Relaxed crystal structures

Ca3CdPb2 (P-3m1), relaxed in PBE:
{"group": "P-3m1", "cell": {"a": 5.502, "c": 6.784}, "sites": [["Cd", "1a", 0, 0, 0], ["Pb", "2d", "1/3", "2/3", 0.3132], ["Ca", "1b", 0, 0, 0.5], ["Ca", "2d", "1/3", "2/3", 0.8237]]}

Sr3CdPb2 (P-3m1), relaxed in PBE:
{"group": "P-3m1", "cell": {"a": 5.801, "c": 7.118}, "sites": [["Cd", "1a", 0, 0, 0], ["Pb", "2d", "1/3", "2/3", 0.3143], ["Sr", "1b", 0, 0, 0.5], ["Sr", "2d", "1/3", "2/3", 0.8244]]}

Ca3CdPb2 (P4/nmm), relaxed in r2SCAN:
{"group": "P4/nmm", "origin": 2, "cell": {"a": 5.343, "c": 12.201}, "sites": [["Ca", "2a", 0.75, 0.25, 0], ["Ca", "4f", 0.75, 0.25, 0.3281], ["Cd", "2c", 0.25, 0.25, 0.1641], ["Pb", "2c", 0.25, 0.25, 0.4946], ["Pb", "2c", 0.25, 0.25, 0.8416]]}

Ca3CdPb2 (P-3m1), relaxed in r2SCAN:
{"group": "P-3m1", "cell": {"a": 5.464, "c": 13.462}, "sites": [["Pb", "1a", 0, 0, 0], ["Pb", "2d", "1/3", "2/3", 0.1781], ["Pb", "1b", 0, 0, 0.5], ["Cd", "2d", "1/3", "2/3", 0.6722], ["Ca", "2c", 0, 0, 0.251], ["Ca", "2d", "1/3", "2/3", 0.4208], ["Ca", "2d", "1/3", "2/3", 0.9191]]}

Ca3CdPb2 (Cmmm), relaxed in PBE:
{"group": "Cmmm", "cell": {"a": 5.582, "b": 16.93, "c": 3.785}, "sites": [["Cd", "2a", 0, 0, 0], ["Pb", "4i", 0, 0.3387, 0], ["Ca", "2c", 0.5, 0, 0.5], ["Ca", "4j", 0, 0.1671, 0.5]]}

BaCdPb (Pnma), relaxed in PBE:
{"group": "Pnma", "cell": {"a": 8.655, "b": 5.32, "c": 8.917}, "sites": [["Ba", "4c", 0.0013, 0.25, 0.7071], ["Cd", "4c", 0.1765, 0.25, 0.083], ["Pb", "4c", 0.3009, 0.25, 0.4079]]}

La2Cd3Pb3 (Pmmm), relaxed in PBE:
{"group": "Pmmm", "cell": {"a": 4.834, "b": 4.715, "c": 10.021}, "sites": [["La", "2q", 0, 0, 0.2555], ["Pb", "2t", 0.5, 0.5, 0.2363], ["Cd", "1b", 0.5, 0, 0], ["Cd", "1e", 0, 0.5, 0], ["Cd", "1d", 0.5, 0, 0.5], ["Pb", "1g", 0, 0.5, 0.5]]}

La2Cd3Pb3 (Pmmm), relaxed in r2SCAN:
{"group": "Pmmm", "cell": {"a": 4.793, "b": 4.68, "c": 9.971}, "sites": [["La", "2q", 0, 0, 0.2562], ["Pb", "2t", 0.5, 0.5, 0.2328], ["Cd", "1b", 0.5, 0, 0], ["Cd", "1e", 0, 0.5, 0], ["Cd", "1d", 0.5, 0, 0.5], ["Pb", "1g", 0, 0.5, 0.5]]}
